Relaxed surfaces of TaGa2 (Cmmm)

Miller indices refer to the conventional cell with roughly a = 13.4 Å, b = 3.8 Å, c = 3.8 Å. A slab's termination, or an adsorbate's site, needn't be the most stable one. Unless it was free, the lattice is the bulk crystal's, which may come from another functional.

A (311) slab with O added as an adsorbate (Ga32OTa16), relaxed in RPBE with the first 24 atoms held:
49
Lattice="4.113 7.8364 0 -6.8688 7.8364 0 0 0 22.2014" pbc="T T F"
Ga -0.058 2.483 6.045
Ga -1.436 10.319 6.045
Ga -4.235 5.197 6.069
Ga -1.489 5.174 6.072
Ga 1.255 5.197 6.069
Ga -2.874 7.981 6.138
Ga 2.616 7.981 6.138
Ga -2.867 13.01 6.072
Ta -5.638 7.693 6.563
Ta -0.147 7.693 6.563
Ta -4.221 10.583 6.599
Ta 1.27 10.583 6.599
Ga 1.278 3.646 8.634
Ta -2.846 6.109 8.643
Ta 2.645 6.109 8.643
Ga -4.11 8.693 8.637
Ga 1.381 8.693 8.637
Ga -0.1 11.482 8.634
Ga -1.426 3.616 8.681
Ga -2.804 11.452 8.681
Ta -0.014 1.117 8.751
Ga -0.069 6.22 8.776
Ta -1.392 8.953 8.751
Ga -1.447 14.056 8.776
Ta 0.011 4.467 10.947
Ga -1.297 7.171 10.92
Ga -2.656 15.024 10.912
Ga -2.772 4.705 11.03
Ta -4.015 7.305 11.042
Ga -5.431 9.806 11.037
Ga 0.061 9.771 10.979
Ta -1.37 12.262 10.978
Ga -4.138 12.533 11.046
Ga -1.259 1.92 11.069
Ta 1.504 7.281 11.107
Ga -2.649 9.752 11.066
Ta 1.424 10.672 13.071
Ta -1.309 5.717 13.151
Ta -3.995 10.634 13.157
Ta -2.688 13.592 13.185
Ga -4.059 5.439 13.491
Ga 0.008 3.096 13.649
Ga 1.266 5.65 13.557
Ga -5.409 8.239 13.598
Ga -2.673 8.169 13.616
Ga 0.067 8.27 13.595
Ga 2.831 8.304 13.649
Ga -1.28 10.806 13.597
O -4 12.489 14.246

A (311) slab with O added as an adsorbate (Ga32OTa16), relaxed in RPBE with the first 24 atoms held:
49
Lattice="4.113 7.8364 0 -6.8688 7.8364 0 0 0 22.2014" pbc="T T F"
Ga -0.058 2.483 6.045
Ga -1.436 10.319 6.045
Ga -4.235 5.197 6.069
Ga -1.489 5.174 6.072
Ga 1.255 5.197 6.069
Ga -2.874 7.981 6.138
Ga 2.616 7.981 6.138
Ga -2.867 13.01 6.072
Ta -5.638 7.693 6.563
Ta -0.147 7.693 6.563
Ta -4.221 10.583 6.599
Ta 1.27 10.583 6.599
Ga 1.278 3.646 8.634
Ta -2.846 6.109 8.643
Ta 2.645 6.109 8.643
Ga -4.11 8.693 8.637
Ga 1.381 8.693 8.637
Ga -0.1 11.482 8.634
Ga -1.426 3.616 8.681
Ga -2.804 11.452 8.681
Ta -0.014 1.117 8.751
Ga -0.069 6.22 8.776
Ta -1.392 8.953 8.751
Ga -1.447 14.056 8.776
Ta -0.022 4.482 10.91
Ga -1.323 7.193 10.906
Ga -2.684 14.992 10.931
Ga -2.797 4.721 11.043
Ta 1.459 7.365 11.016
Ga 0.077 9.813 10.988
Ta -1.393 12.241 10.96
Ga -1.242 1.933 11.053
Ta -4.039 7.355 11.087
Ga -5.443 9.834 11.09
Ga -2.658 9.758 11.055
Ga -4.161 12.568 11.145
Ta -1.289 5.747 13.13
Ta 1.529 10.659 13.097
Ta -3.896 10.603 13.225
Ta -2.724 13.598 13.329
Ga -4.029 5.423 13.438
Ga 1.339 5.707 13.429
Ga -1.141 10.652 13.509
Ga 0.152 8.205 13.572
Ga 0.114 3.17 13.68
Ga -2.628 8.146 13.66
Ga -5.362 8.253 13.675
Ga 2.881 8.295 13.668
O -3.237 12.133 14.447

A (311) slab with O added as an adsorbate (Ga32OTa16), relaxed in RPBE with the first 24 atoms held:
49
Lattice="4.113 7.8364 0 -6.8688 7.8364 0 0 0 22.2014" pbc="T T F"
Ga -0.058 2.483 6.045
Ga -1.436 10.319 6.045
Ga -4.235 5.197 6.069
Ga -1.489 5.174 6.072
Ga 1.255 5.197 6.069
Ga -2.874 7.981 6.138
Ga 2.616 7.981 6.138
Ga -2.867 13.01 6.072
Ta -5.638 7.693 6.563
Ta -0.147 7.693 6.563
Ta -4.221 10.583 6.599
Ta 1.27 10.583 6.599
Ga 1.278 3.646 8.634
Ta -2.846 6.109 8.643
Ta 2.645 6.109 8.643
Ga -4.11 8.693 8.637
Ga 1.381 8.693 8.637
Ga -0.1 11.482 8.634
Ga -1.426 3.616 8.681
Ga -2.804 11.452 8.681
Ta -0.014 1.117 8.751
Ga -0.069 6.22 8.776
Ta -1.392 8.953 8.751
Ga -1.447 14.056 8.776
Ta 0.029 4.442 10.901
Ga -1.276 7.213 10.941
Ta -1.347 12.288 10.925
Ga -2.627 15.041 10.928
Ta -3.987 7.377 11.041
Ga 0.063 9.78 11.005
Ga -1.226 1.907 11.079
Ga -2.742 4.728 11.053
Ta 1.533 7.257 11.07
Ga -4.122 12.47 11.124
Ga -2.663 9.825 11.226
Ga -5.381 9.859 11.2
Ta -1.193 5.701 13.122
Ta 1.47 10.638 13.08
Ta -2.594 13.549 13.138
Ga -3.957 5.448 13.471
Ga 1.523 5.464 13.518
Ga 0.148 8.204 13.611
Ga 2.9 8.227 13.631
Ga 0.03 3.117 13.678
Ga -5.342 8.148 13.67
Ga -1.261 10.954 13.654
Ga -2.602 8.115 13.758
Ta -4.003 10.654 14.074
O -4.038 10.769 15.801
